Relaxed structures from a DFT study of the Σ3 (110) twist grain boundary in rock-salt MgO

They can include metastable forms and reference structures, such as a clean host or a free molecule. Learned potentials proposed many of the starting structures, and made any amorphous part.

One form of the boundary (62 Mg and 62 O atoms), relaxed in r2SCAN:
124
Lattice="5.1485 0 0 0 7.2811 0 -1.717 0.3402 32.6582" pbc="T T T"
Mg 4.721 1.214 0.74
O 3.005 2.426 0.747
Mg 1.287 3.641 0.743
O 4.718 4.855 0.739
Mg 3.002 6.066 0.742
O 1.287 7.281 0.743
Mg 2.146 1.215 2.228
O 0.431 2.426 2.23
Mg 3.861 3.643 2.23
O 2.143 4.852 2.22
Mg 0.428 6.064 2.239
O 3.861 7.283 2.24
Mg 4.731 1.212 3.7
O 3.012 2.418 3.724
Mg 1.278 3.652 3.72
O 4.71 4.861 3.697
Mg 2.999 6.057 3.705
O 1.289 7.282 3.718
Mg 2.149 1.217 5.186
O 0.44 2.44 5.194
Mg 3.86 3.641 5.204
O 2.137 4.845 5.162
Mg 0.419 6.062 5.277
O 3.865 7.282 5.274
Mg 4.754 1.299 6.588
O 4.708 4.807 6.593
Mg 2.947 5.973 6.622
O 2.989 2.359 6.738
O 1.311 7.333 6.664
Mg 1.307 3.743 6.762
Mg 1.972 1.275 8.032
O 2.307 4.828 8.073
O 0.26 2.243 8.291
Mg 4.081 4.044 8.309
O 2.835 0.353 9.524
Mg 1.507 5.833 9.507
O -0.267 5.049 9.742
Mg 4.547 1.321 9.783
O 0.415 0.236 11.077
O 3.885 2.544 11.149
Mg 3.882 6.134 11.054
Mg 2.18 1.297 11.226
Mg 0.373 3.904 11.194
O 2.134 5.07 11.223
O 1.291 2.595 12.539
Mg 2.993 3.815 12.538
O 3.014 0.157 12.622
Mg -0.425 1.38 12.629
Mg 1.286 6.237 12.611
O -0.437 5.033 12.653
O 0.437 0.178 14.092
Mg 2.157 1.385 14.114
O 3.863 2.596 14.094
Mg 0.425 3.82 14.111
O 2.136 5.017 14.121
Mg 3.852 6.226 14.096
O 3.004 0.169 15.588
Mg -0.428 1.384 15.586
O 1.287 2.596 15.57
Mg 3.003 3.812 15.575
O -0.431 5.026 15.597
Mg 1.286 6.235 15.585
Mg 2.146 1.387 17.074
O 3.863 2.595 17.062
Mg 0.428 3.809 17.083
O 2.144 5.026 17.089
Mg 3.86 6.237 17.072
O 0.428 7.452 17.07
O 1.296 2.604 18.537
Mg 3.007 3.801 18.547
Mg 1.275 6.236 18.544
Mg -0.42 1.395 18.562
O -0.431 5.026 18.565
O 2.994 7.443 18.567
Mg 2.145 1.385 20.047
O 3.869 2.589 20.005
Mg 3.857 6.242 20.029
O 0.418 7.465 20.037
Mg 0.438 3.806 20.12
O 2.141 5.026 20.119
O 1.297 2.551 21.436
Mg 1.251 6.325 21.432
Mg 3.059 3.717 21.465
O -0.453 5.077 21.509
Mg -0.451 1.487 21.604
O 3.017 7.385 21.581
O 3.699 2.572 22.916
Mg -1.115 6.301 22.876
O 0.597 7.268 23.135
Mg 1.925 1.789 23.151
Mg -0.649 3.578 24.349
O 3.171 5.378 24.367
O 1.125 2.793 24.585
Mg 1.46 6.346 24.626
Mg 2.124 3.879 25.897
O 0.442 5.262 25.921
O 2.121 0.289 25.994
Mg 0.485 1.649 26.036
O -1.276 2.814 26.065
Mg -1.323 6.322 26.07
O -0.434 0.339 27.384
Mg 3.013 1.559 27.381
O 1.295 2.777 27.496
Mg -0.429 3.98 27.454
O 2.992 5.182 27.464
Mg 1.283 6.404 27.473
O 2.143 0.339 28.94
Mg 2.154 3.97 28.938
O 0.42 5.203 28.934
Mg 0.432 1.564 28.953
O -1.279 2.76 28.961
Mg -1.3 6.409 28.958
O -0.429 0.338 30.418
Mg 3.003 1.558 30.419
O 1.288 2.769 30.438
Mg -0.43 3.978 30.429
O 3 5.195 30.429
Mg 1.286 6.407 30.43
O 2.144 0.34 31.916
Mg 0.429 1.555 31.917
O -1.286 2.766 31.919
Mg 2.145 3.98 31.915
O 0.427 5.195 31.911
Mg -1.289 6.407 31.918

One form of the boundary (124 Mg and 124 O atoms), relaxed in r2SCAN:
248
Lattice="10.2971 0 0 0 7.2811 0 -5.1174 -2.4299 32.6698" pbc="T T T"
Mg 2.57 0.001 0.005
O 0.855 1.214 -0.001
Mg 4.287 2.426 0.003
Mg 9.44 2.426 -0.002
O 2.573 3.642 0.009
Mg 0.857 4.855 0.002
Mg 6.01 4.855 -0.003
O 4.29 6.065 0.01
O 9.442 6.067 0.001
Mg -0.001 0.002 1.496
Mg 5.15 0.003 1.475
O 3.427 1.212 1.484
O 8.585 1.212 1.476
Mg 1.71 2.425 1.493
Mg 6.871 2.424 1.488
O 0.002 3.641 1.494
O 5.145 3.643 1.49
Mg 3.428 4.856 1.486
Mg 8.586 4.853 1.484
O 1.715 6.066 1.503
O 6.868 6.068 1.474
O 5.999 1.224 2.935
Mg 6.023 4.852 2.938
Mg 2.558 -0.002 2.986
Mg 7.731 0.018 2.973
O 0.855 1.212 2.98
Mg 4.289 2.417 2.952
Mg 9.434 2.425 2.989
O 2.576 3.639 2.991
O 7.721 3.643 2.958
Mg 0.856 4.854 2.991
O 4.288 6.055 2.978
O 9.452 6.068 2.989
Mg 5.155 0.001 4.401
O 3.411 1.193 4.423
O 8.597 1.216 4.439
Mg 3.416 4.853 4.447
Mg 8.596 4.864 4.441
O 6.876 6.085 4.4
Mg -0.006 0.012 4.508
Mg 1.695 2.415 4.474
Mg 6.888 2.417 4.522
O 0.011 3.643 4.486
O 5.13 3.65 4.518
O 1.716 6.059 4.514
O 5.966 1.17 5.796
Mg 4.277 2.318 5.837
Mg 6.084 4.928 5.792
O 7.722 3.705 5.865
Mg 2.592 0.016 6.041
Mg 7.729 0.062 6.007
O 0.898 1.207 5.959
Mg -0.908 2.44 6.019
O 2.594 3.612 6.005
Mg 0.807 4.86 5.988
O 4.292 6.036 5.987
O -0.87 6.065 6.045
O 8.662 1.16 7.311
Mg 3.335 4.919 7.277
Mg 5.344 0.203 7.371
O 3.542 1.295 7.365
Mg 8.448 4.751 7.356
O 6.703 5.941 7.387
Mg 0.014 0.151 7.528
Mg 1.684 2.288 7.486
O 0.011 3.745 7.51
O 1.719 5.989 7.549
Mg 7.763 2.025 8.729
O 4.276 4.015 8.678
O 0.866 1.24 8.911
O 6.013 1.221 8.912
Mg 0.866 4.835 8.91
Mg 6.014 4.899 8.912
Mg 4.265 2.026 9.094
O 7.753 4.013 9.143
Mg 1.718 0.152 10.294
Mg 0.047 2.288 10.336
O 1.722 3.746 10.311
O 0.012 5.988 10.271
O 5.325 5.94 10.438
Mg 6.683 0.203 10.453
O 3.367 1.161 10.512
O 8.485 1.293 10.457
Mg 3.581 4.752 10.468
Mg -1.605 4.918 10.544
Mg -0.861 0.015 11.778
Mg 4.299 0.063 11.818
Mg 2.639 2.441 11.804
O -0.863 3.611 11.814
Mg 0.925 4.86 11.833
O 7.736 6.034 11.835
O 2.602 6.066 11.778
O 0.833 1.207 11.861
O 6.061 1.168 12.029
Mg 7.75 2.317 11.984
O 4.306 3.706 11.959
Mg 5.944 4.928 12.033
Mg 1.738 0.012 13.314
Mg 0.036 2.415 13.347
Mg 5.14 2.417 13.303
O 1.721 3.643 13.333
O 6.898 3.649 13.302
O 0.015 6.058 13.303
Mg 6.873 0 13.423
O -1.681 1.191 13.4
O 3.432 1.216 13.385
Mg -1.685 4.851 13.371
Mg 3.433 4.864 13.385
O 5.153 6.085 13.428
Mg -0.825 -0.005 14.827
O 0.875 1.21 14.836
Mg 2.595 2.425 14.836
O -0.846 3.635 14.82
Mg 0.877 4.851 14.827
O 2.58 6.068 14.836
O 7.74 6.054 14.846
Mg 4.298 0.019 14.855
O 6.029 1.222 14.893
Mg 7.738 2.417 14.867
O 4.309 3.643 14.866
Mg 6.004 4.851 14.888
Mg 1.736 0.001 16.321
Mg 6.875 0.002 16.349
O -1.701 1.207 16.345
Mg 0.025 2.425 16.33
Mg 5.155 2.427 16.34
O 1.733 3.64 16.317
O 6.881 3.644 16.324
Mg -1.695 4.849 16.321
Mg 3.444 4.85 16.348
O 0.017 6.062 16.305
O 5.163 -1.211 16.365
O 3.447 1.211 16.352
O -2.56 -1.203 17.824
O 2.6 -1.217 17.834
Mg -0.824 0 17.782
Mg 4.303 0 17.843
O 0.871 1.208 17.804
Mg -2.558 2.434 17.803
Mg 2.585 2.426 17.834
O -0.85 3.629 17.776
O 4.304 3.641 17.834
Mg 0.882 4.833 17.815
Mg 6.004 4.856 17.843
O 6.026 1.216 17.85
O 0.026 -1.233 19.242
Mg -1.693 4.851 19.247
Mg 1.747 -0.013 19.285
Mg 6.865 0 19.299
O 3.458 1.208 19.337
Mg 5.143 2.436 19.323
O 1.747 3.636 19.284
O 6.861 3.66 19.27
O 5.164 -1.206 19.367
O -1.719 1.203 19.368
Mg 0.039 2.434 19.367
Mg 3.442 4.839 19.356
Mg -0.764 -0.077 20.637
O -0.882 3.683 20.641
O 0.873 1.145 20.711
Mg -2.571 2.534 20.685
O -2.556 -1.183 20.835
Mg 4.255 -0.009 20.837
O 4.347 3.644 20.809
O 2.578 -1.214 20.892
O 6.043 1.24 20.856
Mg 2.54 2.41 20.866
Mg 0.881 4.788 20.852
Mg 6.04 4.836 20.891
Mg 6.784 -0.067 22.126
O -0.146 -1.089 22.232
Mg 1.599 0.1 22.202
O -3.306 3.558 22.213
O 1.813 3.691 22.158
Mg -1.503 4.648 22.217
Mg 5.133 2.563 22.334
O 5.168 -1.137 22.399
O 3.458 1.105 22.359
Mg 3.462 4.699 22.376
O -2.573 0.838 23.527
Mg 0.915 2.825 23.576
Mg -0.834 -0.048 23.758
Mg 4.314 0.016 23.759
O -0.834 3.63 23.758
O 4.314 3.611 23.759
Mg -2.583 2.826 23.941
O 0.904 0.837 23.991
O 3.461 -1.138 25.121
Mg 5.166 4.7 25.142
O 5.169 1.106 25.16
Mg 3.496 2.563 25.184
O -1.523 -1.089 25.283
Mg -3.268 0.1 25.314
O 1.638 3.556 25.305
Mg -0.164 4.648 25.299
Mg 1.844 -0.067 25.393
O -3.482 3.691 25.358
O 6.05 -1.214 26.624
Mg 2.588 4.835 26.628
O 0.888 -1.184 26.682
Mg 4.373 -0.009 26.682
O 2.586 1.239 26.665
Mg 6.087 2.411 26.651
O 4.282 3.644 26.71
Mg -2.55 4.789 26.663
O -2.543 1.146 26.805
Mg 0.903 2.533 26.832
Mg -0.904 -0.077 26.878
O -0.787 3.682 26.874
Mg -1.708 2.434 28.148
O 3.464 -1.208 28.156
Mg -3.416 -0.013 28.229
Mg 1.764 -0.002 28.223
O 0.05 1.201 28.151
O 5.168 1.208 28.184
Mg 3.484 2.436 28.196
O -3.418 3.636 28.231
O 1.769 3.658 28.247
Mg 5.186 4.839 28.162
O -1.696 -1.234 28.27
Mg 0.025 4.85 28.269
O -4.272 -1.217 29.68
O 0.892 -1.204 29.692
Mg -0.843 -0.001 29.731
Mg 4.323 -0.003 29.679
O -2.541 1.209 29.712
O 2.603 1.212 29.678
Mg -4.255 2.427 29.681
Mg 0.89 2.434 29.718
O -0.819 3.627 29.735
O 4.324 3.639 29.69
Mg -2.551 4.833 29.697
Mg 2.622 4.853 29.684
O -1.688 -1.217 31.196
O 3.464 -1.215 31.167
Mg -3.406 -0.002 31.186
Mg 1.752 -0.005 31.184
O 0.035 1.208 31.179
O 5.178 1.21 31.176
Mg -1.691 2.427 31.182
Mg 3.47 2.426 31.177
O -3.405 3.639 31.194
O 1.753 3.639 31.186
Mg 0.029 4.848 31.195
Mg 5.181 4.85 31.174
O 0.889 -1.214 32.66
O 2.607 1.209 32.661
Mg 2.61 4.85 32.665

One form of the boundary (65 Mg and 65 O atoms), relaxed in r2SCAN:
130
Lattice="5.1485 0 0 0 7.2811 0 0.8582 2.4245 34.1853" pbc="T T T"
O 4.718 1.215 0.741
Mg 3.003 2.424 0.742
O 1.287 3.641 0.745
Mg 4.72 4.857 0.742
O 3.005 6.066 0.741
Mg 1.287 7.281 0.743
O 2.143 1.216 2.224
Mg 0.428 2.421 2.228
O 3.861 3.64 2.242
Mg 2.146 4.86 2.228
O 0.431 6.065 2.225
Mg 3.861 7.281 2.237
O 4.716 1.22 3.702
Mg 3.007 2.412 3.706
O 1.287 3.64 3.736
Mg 4.716 4.869 3.706
O 3.006 6.06 3.702
Mg 1.287 7.281 3.723
O 2.145 1.201 5.173
Mg 0.422 2.428 5.188
Mg 2.151 4.853 5.188
O 0.429 6.08 5.174
O 3.861 3.64 5.278
Mg 3.861 7.281 5.266
O 4.755 1.307 6.62
Mg 2.986 2.263 6.622
Mg 4.736 5.018 6.623
O 2.968 5.974 6.62
O 1.287 3.64 6.801
Mg 1.287 7.281 6.785
O 2.138 1.271 8.118
Mg 0.509 2.264 8.096
Mg 2.065 5.017 8.096
O 0.436 6.011 8.118
Mg 3.083 1.376 9.74
O 4.713 2.369 9.719
O 3.01 4.91 9.718
Mg 4.639 5.904 9.74
O 3.861 7.28 11.035
Mg 3.862 3.64 11.051
Mg 0.412 1.377 11.214
O 2.181 2.333 11.217
O 0.394 4.947 11.216
Mg 2.163 5.903 11.213
Mg 2.997 1.212 12.648
Mg 1.288 3.64 12.57
Mg 4.726 6.068 12.647
O 1.287 7.28 12.557
O 4.72 2.439 12.664
O 3.004 4.841 12.662
Mg 0.433 1.227 14.13
O 2.142 2.419 14.136
Mg 3.862 3.64 14.113
O 0.432 4.86 14.133
Mg 2.142 6.052 14.129
O 3.862 7.281 14.098
Mg 3.003 1.217 15.608
O 4.718 2.424 15.616
Mg 1.287 3.64 15.599
O 3.005 4.855 15.611
Mg 4.721 6.061 15.608
O 1.288 7.281 15.591
Mg 0.429 1.212 17.093
O 2.144 2.425 17.102
Mg 3.861 3.642 17.092
O 0.429 4.853 17.093
Mg 2.146 6.064 17.093
O 3.862 7.281 17.083
O 4.719 2.425 18.594
Mg 1.286 3.644 18.577
O 3.002 4.851 18.575
Mg 4.72 6.065 18.586
O 1.289 7.282 18.57
Mg 3.004 8.489 18.577
O 3.864 7.286 20.049
O 2.145 2.425 20.088
Mg 3.865 3.653 20.056
O 5.574 4.846 20.052
Mg 2.145 6.066 20.072
Mg 5.574 8.479 20.056
Mg 1.281 3.638 21.538
O 3.003 4.865 21.523
O 1.287 7.267 21.522
Mg 3.009 8.494 21.537
O 4.719 2.425 21.628
Mg 4.719 6.065 21.615
Mg 3.844 3.802 22.972
O 5.613 4.758 22.97
O 3.825 7.373 22.969
Mg 5.594 8.329 22.971
Mg 2.145 6.066 23.135
O 2.146 2.425 23.15
Mg 1.367 3.801 24.445
Mg 2.923 8.33 24.445
O 2.996 4.796 24.467
O 1.294 7.337 24.466
O 5.571 3.695 26.068
Mg 3.942 4.689 26.089
Mg 5.498 7.442 26.089
O 3.869 8.435 26.067
Mg 4.72 2.425 27.4
O 4.72 6.065 27.384
O 3.039 3.732 27.565
Mg 1.27 4.688 27.563
Mg 3.021 7.443 27.563
O 1.252 8.398 27.565
Mg 2.145 2.425 28.919
O 2.145 6.065 28.907
O 5.578 3.626 29.012
Mg 3.855 4.852 28.997
Mg 5.584 7.278 28.997
O 3.862 8.505 29.012
O 4.72 6.065 30.449
Mg 4.72 2.425 30.463
O 3 3.645 30.483
Mg 1.291 4.837 30.479
Mg 3 7.293 30.479
O 1.291 8.485 30.483
Mg 2.145 2.425 31.948
O 2.146 6.065 31.944
O 5.576 3.641 31.961
Mg 3.861 4.846 31.957
Mg 5.579 7.284 31.958
O 3.864 8.49 31.961
Mg 4.72 2.424 33.443
O 3.002 3.639 33.444
Mg 1.287 4.849 33.443
O 4.72 6.065 33.44
Mg 3.004 7.282 33.443
O 1.289 8.491 33.444

One form of the boundary (67 Mg and 67 O atoms), relaxed in r2SCAN:
134
Lattice="5.1485 0 0 0 7.2811 0 -1.2784 0.0005 34.687" pbc="T T T"
Mg 2.145 1.215 0.743
O 0.429 2.427 0.742
Mg 3.861 3.639 0.738
O 2.145 4.855 0.747
Mg 0.429 6.068 0.742
O 3.862 7.28 0.739
O 1.287 0 2.237
Mg 4.718 1.214 2.237
O 3.003 2.428 2.22
Mg 1.289 3.639 2.24
O 4.72 4.853 2.236
Mg 3.003 6.069 2.225
Mg 2.139 1.22 3.711
O 0.429 2.427 3.718
Mg 3.869 3.632 3.696
O 2.145 4.861 3.72
Mg 0.427 6.07 3.709
O 3.862 7.275 3.697
O 3.001 2.435 5.148
O 1.27 0.015 5.246
O 4.74 4.833 5.245
Mg 3.002 6.078 5.175
Mg 4.725 1.194 5.26
Mg 1.286 3.651 5.259
Mg 3.773 3.552 6.589
Mg 0.46 6.062 6.632
O 3.76 7.246 6.59
Mg 2.244 1.317 6.668
O 0.463 2.435 6.662
O 2.25 4.911 6.685
O 3.184 2.326 8.095
Mg 3.231 5.978 8.053
Mg -0.008 2.338 8.547
O 0.038 5.967 8.506
O 0.972 1.271 9.916
Mg 0.978 4.958 9.932
O 2.759 6.076 9.938
Mg 2.762 2.422 9.969
O 4.61 3.605 10.011
Mg 4.598 7.192 10.011
Mg 1.936 0.011 11.342
Mg 3.645 4.835 11.34
O 3.63 1.193 11.355
Mg 0.22 2.438 11.426
O 1.953 3.655 11.355
O 0.221 6.075 11.453
O 1.077 1.22 12.881
Mg 2.795 2.429 12.891
O 4.509 3.635 12.903
Mg 1.083 4.861 12.89
O 2.793 6.067 12.882
Mg 4.501 7.273 12.904
O 3.65 1.213 14.364
Mg 0.219 2.429 14.376
O 1.935 3.64 14.365
Mg 3.652 4.855 14.363
O 0.219 6.069 14.38
Mg 1.934 7.279 14.361
O 1.077 1.215 15.856
Mg 2.793 2.427 15.857
O 4.509 3.64 15.86
Mg 1.077 4.856 15.859
O 2.793 6.068 15.857
Mg 4.509 7.28 15.86
Mg 1.935 0 17.344
O 3.651 1.213 17.34
Mg 0.219 2.428 17.345
O 1.935 3.641 17.344
Mg 3.651 4.854 17.342
O 0.219 6.068 17.347
Mg -0.639 0.002 18.827
O 1.077 1.214 18.83
Mg 2.793 2.426 18.828
O -0.639 3.641 18.827
Mg 1.077 4.854 18.83
O 2.793 6.067 18.831
Mg 1.937 0.003 20.326
O 3.651 1.212 20.307
Mg 0.218 2.427 20.324
O 1.935 3.641 20.323
Mg 3.651 4.852 20.311
O 0.22 6.069 20.323
Mg -0.631 0.009 21.783
O 1.077 1.214 21.805
Mg 2.787 2.42 21.797
O -0.639 3.647 21.784
Mg 1.075 4.852 21.796
O 2.793 6.061 21.806
O 3.649 1.206 23.234
Mg 0.225 2.447 23.347
O 1.918 3.626 23.332
Mg 3.65 4.844 23.261
O 0.24 6.089 23.332
Mg 1.934 7.271 23.345
Mg -0.728 0.089 24.676
O 1.111 1.206 24.749
O -0.74 3.676 24.676
Mg 1.108 4.86 24.718
Mg 2.892 2.323 24.755
O 2.898 6.011 24.771
Mg 3.878 4.944 26.14
O 3.832 1.315 26.181
Mg 0.64 1.303 26.634
O 0.686 4.956 26.593
O 1.62 2.37 28.002
O 3.407 4.846 28.025
Mg 1.626 5.964 28.019
O 0.11 0.036 28.097
Mg 3.41 1.219 28.055
Mg 0.097 3.73 28.098
O -0.87 2.448 29.442
Mg 2.584 3.63 29.428
Mg -0.855 6.088 29.427
O 2.601 7.267 29.441
Mg 0.868 1.203 29.512
O 0.869 4.847 29.539
O 0.008 0.006 30.99
Mg 3.444 1.212 30.978
O 1.725 2.421 30.967
Mg 0.001 3.65 30.991
O 3.441 4.855 30.969
Mg 1.731 6.061 30.976
Mg 2.581 3.643 32.447
Mg -0.848 6.068 32.45
O 2.583 0.001 32.45
Mg 0.867 1.212 32.462
O -0.85 2.428 32.451
O 0.867 4.853 32.467
O 0.009 0.001 33.948
Mg 3.441 1.214 33.945
O 1.725 2.427 33.94
Mg 0.009 3.643 33.949
O 3.441 4.854 33.945
Mg 1.725 6.067 33.944

The cleaved cell (10 Mg and 10 O atoms), relaxed in r2SCAN:
20
Lattice="3.4324 -2.427 0 1.7162 2.427 0 0 0 27.8626" pbc="T T F"
O 4.289 -1.21 7.294
Mg 2.573 0.003 7.378
Mg 3.431 -2.424 8.658
O 1.715 -1.21 8.714
O 4.289 -1.21 10.224
Mg 2.573 0.003 10.244
Mg 3.431 -2.424 11.691
O 1.715 -1.21 11.701
O 4.289 -1.21 13.189
Mg 2.573 0.003 13.195
Mg 3.431 -2.424 14.668
O 1.715 -1.21 14.674
O 4.289 -1.21 16.161
Mg 2.573 0.003 16.172
Mg 3.431 -2.424 17.619
O 1.715 -1.21 17.639
O 4.289 -1.21 19.149
Mg 2.573 0.003 19.205
Mg 3.431 -2.424 20.485
O 1.715 -1.21 20.569
